Relaxed structures: amorphous Fe32B30Co26Zr12

A learned potential made each cell by melting and quenching, and DFT then relaxed it at 0 K.

A cell of the glass, with its volume free (30 B, 26 Co, 32 Fe and 12 Zr atoms), relaxed in r2SCAN:
100
Lattice="10.2458 0 0 0 10.2458 0 0 0 10.2458" pbc="T T T"
Co 9.235 6.525 0.052
Co 4.671 1.573 0.164
Fe 9.005 4.171 0.459
Fe 10.184 0.173 0.567
B 3.798 5.126 0.789
Zr 6.389 5.712 0.857
Fe 0.721 2.814 1.107
B 9.842 8.32 1.24
Co 7.76 8.265 1.261
Co 3.155 10.141 1.345
B 1.468 0.849 1.604
Co 4.718 3.57 1.627
B 5.881 7.944 1.572
B 7.56 3.658 1.747
B 0.234 4.866 1.677
Co 5.546 9.822 1.729
Fe 8.672 1.929 1.78
Zr 3.579 7.449 1.861
B 8.928 9.861 1.984
B 4.503 1.302 2.147
Fe 2.296 4.538 2.095
Fe 6.398 1.994 2.197
Fe 0.872 6.877 2.208
Fe 2.724 2.157 2.398
Fe 8.823 6.132 2.422
Fe 1.174 9.194 2.485
Fe 9.309 3.883 3.182
B 0.699 5.093 3.304
Fe 9.266 8.409 3.354
Fe 6.867 4.265 3.482
Co 4.604 5.157 3.477
Zr 0.133 1.234 3.658
B 3.121 3.675 3.71
Zr 7.22 0.031 3.772
Zr 6.431 7.216 3.765
Co 4.82 2.516 3.851
B 2.022 7.862 3.888
Zr 3.775 10.022 3.888
Co 2.386 5.898 4.099
B 8.278 5.331 4.294
Co 1.215 3.782 4.782
Co 3.844 7.686 4.77
Fe 2.663 1.893 5.029
B 5.642 4.115 5.049
B 9.589 9.513 4.985
Fe 6.989 2.379 5.183
Zr 10.174 6.593 5.151
Fe 1.477 9.421 5.259
Co 3.724 3.929 5.558
Fe 8.022 8.316 5.625
Co 5.615 9.044 5.799
B 2.219 5.237 5.934
Fe 7.129 5.432 5.924
Fe 4.78 5.95 5.944
Fe 4.925 1.388 6.003
Fe 8.632 0.732 6.096
B 6.679 0.326 6.269
Zr 9.015 3.679 6.261
B 3.662 9.17 6.265
Fe 2.264 7.242 6.408
B 6.38 7.323 6.52
B 3.051 0.518 6.643
B 2.111 3.619 6.65
Zr 0.847 1.482 6.877
Fe 9.841 9.032 7.008
Fe 5.712 3.731 7.105
Co 0.75 5.003 7.251
Co 4.414 7.781 7.543
Co 8.462 6.724 7.597
Co 7.028 1.753 7.67
Co 3.574 2.506 7.67
Co 3.291 5.238 7.77
Fe 7.123 8.961 7.811
Fe 2.224 9.187 7.79
Fe 4.781 0.054 8.108
Co 6.018 6.177 8.225
Fe 0.491 7.244 8.197
B 1.861 3.419 8.341
Co 9.235 0.772 8.499
B 5.376 2.148 8.643
Fe 7.641 4.571 8.599
B 2.629 7.321 8.594
B 9.607 5.285 8.686
Co 10.193 3.301 8.83
B 0.501 9.599 8.778
B 8.351 2.562 8.895
Fe 4.887 4.192 9.335
B 7.463 7.301 9.356
Fe 9.016 8.685 9.411
Zr 2.208 0.956 9.468
B 3.533 8.645 9.459
Co 4.064 6.578 9.717
Fe 5.731 8.288 9.829
Zr 1.51 5.483 9.924
Zr 7.183 0.434 10.144
B 9.474 1.967 10.121
Co 6.764 2.996 10.177
Co 2.856 3.364 10.153
Co 1.466 8.335 10.223
B 4.528 9.878 10.174

A cell of the glass, with its volume free (30 B, 26 Co, 32 Fe and 12 Zr atoms), relaxed in r2SCAN:
100
Lattice="10.2683 0 0 0 10.2683 0 0 0 10.2683" pbc="T T T"
B 3.917 4.457 0.147
Co 0.638 6.693 0.197
Co 7.754 3.575 0.273
Co 5.855 4.861 0.416
B 8.386 1.712 0.515
Zr 10.188 3.724 0.519
Fe 10.102 0.521 0.615
Fe 5.725 7.28 0.704
Zr 8.211 6.301 0.798
Co 5.728 9.639 0.907
B 1.994 0.008 1.029
Fe 6.351 1.861 1.144
Fe 2.164 2.119 1.129
B 7.564 8.705 1.138
Co 2.209 4.789 1.244
Fe 3.513 8.525 1.157
B 2.285 6.826 1.357
Fe 1.123 8.513 1.703
Fe 4.097 0.756 1.823
Fe 4.16 5.985 1.789
Co 7.629 0.172 2.193
Co 8.964 2.2 2.315
B 0.576 2.294 2.444
Zr 4.685 3.346 2.544
B 6.09 5.575 2.48
Fe 0.612 6.253 2.545
Co 7.688 4.198 2.563
Fe 0.506 0.321 2.895
B 5.83 0.905 3.021
Zr 9.058 8.313 3.016
B 8.986 5.629 3.07
Fe 2.705 9.747 3.164
Zr 5.64 8.568 3.323
Fe 0.228 4.093 3.43
Fe 2.927 7.22 3.358
Co 2.243 2.197 3.502
B 8.858 0.666 3.651
Fe 2.595 4.631 3.83
Fe 7.225 2.159 3.853
Co 7.283 6.216 3.967
B 6.425 4.364 4.099
Co 4.79 5.616 4.219
Fe 4.113 0.961 4.408
Co 1.144 8.351 4.416
B 1.375 6.185 4.453
Co 10.09 1.981 4.656
B 1.508 0.283 4.836
Co 9.674 6.282 4.813
Co 7.68 9.864 4.809
B 9.903 10.052 4.755
B 6.016 0.765 4.913
B 3.571 2.923 4.908
B 7.665 7.864 5.018
Co 5.553 2.994 5.255
Fe 3.417 9.026 5.415
Zr 8.535 4.162 5.555
Fe 5.63 7.373 5.699
Fe 2.998 6.677 5.849
Co 2.002 2.021 5.881
Fe 1.036 4.585 5.914
Fe 9.558 8.377 5.902
B 0.925 6.825 5.993
Co 6.015 5.1 6.268
Fe 3.526 4.344 6.44
Co 5.454 9.718 6.355
B 2.269 0.218 6.527
Co 7.785 6.49 6.484
Fe 0.056 0.36 6.702
Zr 7.686 1.49 6.676
B 0.125 2.511 6.655
Fe 1.451 8.528 6.983
B 6.182 3.376 7.169
B 4.573 6.107 7.222
B 1.896 3.299 7.35
B 4.393 7.865 7.269
Zr 4.249 1.761 7.372
Zr 7.638 8.801 7.501
Co 3.283 9.401 7.881
Zr 9.873 6.492 8.039
B 10.018 8.93 7.985
Fe 0.117 3.945 8.08
B 6.161 0.412 8.158
Fe 7.73 4.457 8.371
Co 4.938 4.428 8.466
Fe 6.28 6.534 8.537
B 9.491 0.059 8.784
Zr 1.468 1.345 8.779
Fe 9.068 2.092 8.799
Fe 5.311 8.978 8.934
Fe 6.463 2.424 8.984
Co 2.507 3.845 9.107
Zr 3.246 6.65 9.25
B 1.211 5.204 9.423
Fe 1.253 8.945 9.547
B 5.369 0.819 9.697
Fe 7.527 0.184 9.755
B 7.115 8.266 9.816
Co 3.503 0.062 9.917
Co 9.201 8.587 9.946
Co 4.298 2.522 10.156

A cell of the glass, with its volume free (30 B, 26 Co, 32 Fe and 12 Zr atoms), relaxed in r2SCAN:
100
Lattice="10.2315 0 0 0 10.2315 0 0 0 10.2315" pbc="T T T"
Zr 3.454 8.115 0.198
Fe 6.503 6.744 0.292
B 1.796 5.567 0.419
B 8.514 2.952 0.464
Zr 3.158 3.426 0.627
Fe 8.71 5.066 0.77
Fe 9.453 8.963 0.92
Co 4.721 0.27 1.02
B 5.421 2.286 1.076
Co 1.041 7.269 1.163
B 4.853 5.882 1.256
B 9.568 3.094 1.832
B 2.925 0.93 1.857
B 6.446 0.942 1.872
Fe 1.252 9.876 1.91
Co 8.614 0.897 2.03
Co 2.956 6.107 2.046
Co 8.849 7.047 2.048
Fe 1.243 2.073 2.097
Fe 7.204 2.967 2.105
Co 0.878 4.65 2.055
Co 4.962 7.85 2.309
Co 5.052 4.003 2.395
Co 6.675 5.832 2.52
B 2.119 8.009 2.636
Fe 7.146 8.641 2.621
B 0.244 8.218 2.733
B 5.408 9.936 2.861
Fe 4.514 1.813 2.967
Fe 8.893 4.793 3.121
B 4.65 5.876 3.054
Co 3.454 9.584 3.108
B 0.233 3.249 3.468
Co 9.153 9.381 3.577
Fe 0.668 6.489 3.742
B 7.024 4.246 3.779
Co 6.904 0.687 3.864
Zr 2.8 4.139 3.96
B 5.671 6.962 3.983
Co 0.161 1.181 4.131
Co 2.472 1.197 4.124
Fe 8.482 2.589 4.058
Co 1.322 9.201 4.336
B 4.734 0.482 4.521
Zr 3.274 7.244 4.612
Zr 8.018 6.947 4.712
Fe 5.511 8.798 4.733
Fe 5.992 2.714 4.786
Fe 5.516 5.122 4.815
B 7.367 9.261 4.848
Co 10.223 4.585 4.968
Co 1.42 2.821 5.684
B 7.61 1.692 5.81
B 5.536 6.971 5.773
Fe 0.256 7.88 5.912
Fe 3.424 9.661 5.945
Fe 8.833 9.939 5.889
Fe 6.08 0.479 6.231
Co 9.441 2.272 6.225
Zr 7.913 4.308 6.255
Fe 1.628 5.87 6.31
Zr 3.89 2.076 6.353
B 5.478 4.044 6.548
B 9.807 5.943 6.528
Fe 3.96 5.477 6.646
B 2.138 7.96 6.734
Zr 0.976 0.372 6.808
B 2.429 4.008 6.976
Co 8.547 7.319 7.117
Fe 6.692 8.675 7.12
Fe 4.318 7.833 7.232
Fe 0.283 4.221 7.462
Fe 6.184 5.992 7.548
Co 6.407 2.566 7.561
Fe 8.278 0.904 7.897
B 2.767 6.826 7.948
B 0.029 2.283 8.019
B 2.99 0.728 8.185
Co 4.304 3.821 8.233
B 6.268 0.675 8.305
Co 2.006 2.526 8.365
Fe 2.166 9.057 8.387
Fe 4.628 9.755 8.446
Fe 9.325 9.058 8.549
Co 8.6 3.162 8.689
Co 2.272 5.02 8.725
Co 8.465 5.539 8.72
B 7.409 7.348 8.751
B 5.65 7.703 8.823
Zr 0.499 6.841 8.864
Fe 4.624 1.719 9.289
Fe 4.333 5.977 9.316
Fe 0.388 3.929 9.984
Zr 6.312 4.152 9.953
Co 2.508 0.536 10.123
Zr 10.134 1.109 10.078
Fe 7.01 1.66 10.07
B 8.525 7.23 10.147
B 1.059 9.028 10.101
Zr 6.975 9.353 10.128

A cell of the glass, with its volume free (30 B, 26 Co, 32 Fe and 12 Zr atoms), relaxed in r2SCAN:
100
Lattice="10.2394 0 0 0 10.2394 0 0 0 10.2394" pbc="T T T"
B 6.954 8.42 0.021
Co 7.496 6.296 0.05
Fe 3.6 3.899 0.206
Fe 1.027 4.553 0.158
Zr 8.473 3.752 0.42
B 1.695 0.248 0.51
Fe 1.403 8.282 0.495
Fe 0.445 2.001 0.617
Fe 9.891 10.136 0.698
Zr 7.331 0.658 1.034
B 4.709 0.212 1.226
Co 5.951 3.297 1.192
Co 5.522 8.74 1.233
Co 5.159 5.596 1.267
B 1.679 6.36 1.285
B 2.007 3.21 1.422
Fe 3.051 1.396 1.57
B 3.144 5.442 1.635
Fe 3.633 7.551 1.59
B 2.755 9.452 1.564
B 9.853 8.349 1.688
Fe 9.884 6.34 1.769
Fe 7.821 7.975 1.821
B 0.295 3.607 1.968
Co 7.36 5.547 2.308
Co 3.734 3.553 2.549
Fe 1.132 0.162 2.583
Fe 9.374 1.946 2.672
Fe 5.379 1.409 2.845
Fe 1.593 4.942 2.845
B 5.589 4.403 2.879
Fe 7.255 3.08 3.033
Co 9.09 9.742 3.013
Co 5.828 7.242 3.109
Co 3.86 9.758 3.17
Co 1.502 2.474 3.32
Co 9.31 4.505 3.318
B 7.525 1.039 3.414
Zr 1.523 7.902 3.366
Co 4.033 5.743 3.551
B 3.477 1.562 3.662
Fe 6.488 9.423 3.676
B 0.276 5.911 3.964
B 0.117 1.068 4.272
B 2.853 4.11 4.359
Co 6.562 4.998 4.526
Zr 8.569 7.336 4.487
Fe 4.885 3.323 4.778
B 0.182 9.563 4.796
Fe 2.03 0.46 4.894
Fe 3.866 8.043 4.929
Fe 8.515 0.185 5.104
Co 6.556 1.618 5.07
B 2.975 2.433 5.089
Fe 2.091 5.946 5.189
Zr 8.814 2.953 5.26
Fe 1.147 3.389 5.475
B 4.259 5.581 5.477
Fe 5.923 7.036 5.487
Zr 4.545 0.394 5.772
Co 10.114 5.373 5.856
Co 1.717 8.566 5.955
B 6.543 3.336 6.174
Fe 6.95 9.254 6.183
Co 0.075 1.003 6.369
Co 7.842 5.268 6.377
Fe 3.157 4.132 6.599
Co 9.684 8.682 6.576
B 5.213 8.355 6.925
Fe 5.506 4.944 7.023
Co 3.674 6.713 7.004
B 9.197 6.843 6.968
Co 7.59 1.405 7.107
Fe 2.471 1.854 7.08
Co 5.309 2.345 7.501
Fe 7.241 7.337 7.522
B 8.834 10.151 7.473
Co 3.521 9.1 7.613
Zr 1.241 6.435 7.943
Fe 7.605 3.506 7.953
Zr 0.187 3.135 8.086
B 3.793 0.839 8.319
B 3.866 5.024 8.438
Fe 9.056 5.461 8.404
Zr 1.156 10.052 8.404
B 3.776 3.127 8.458
B 7.039 5.454 8.46
Zr 6.071 10.024 8.622
B 2.349 4.209 8.768
Co 8.809 1.162 9.101
B 2.755 8.074 9.132
Zr 5.152 7.078 9.17
B 6.822 2.134 9.259
Fe 5.703 4.127 9.304
Zr 9.068 8.216 9.299
Co 2.384 2.03 9.528
Fe 2.92 6.187 9.933
Co 3.488 9.815 9.954
Fe 4.838 1.796 10.062
B 9.71 5.919 10.099
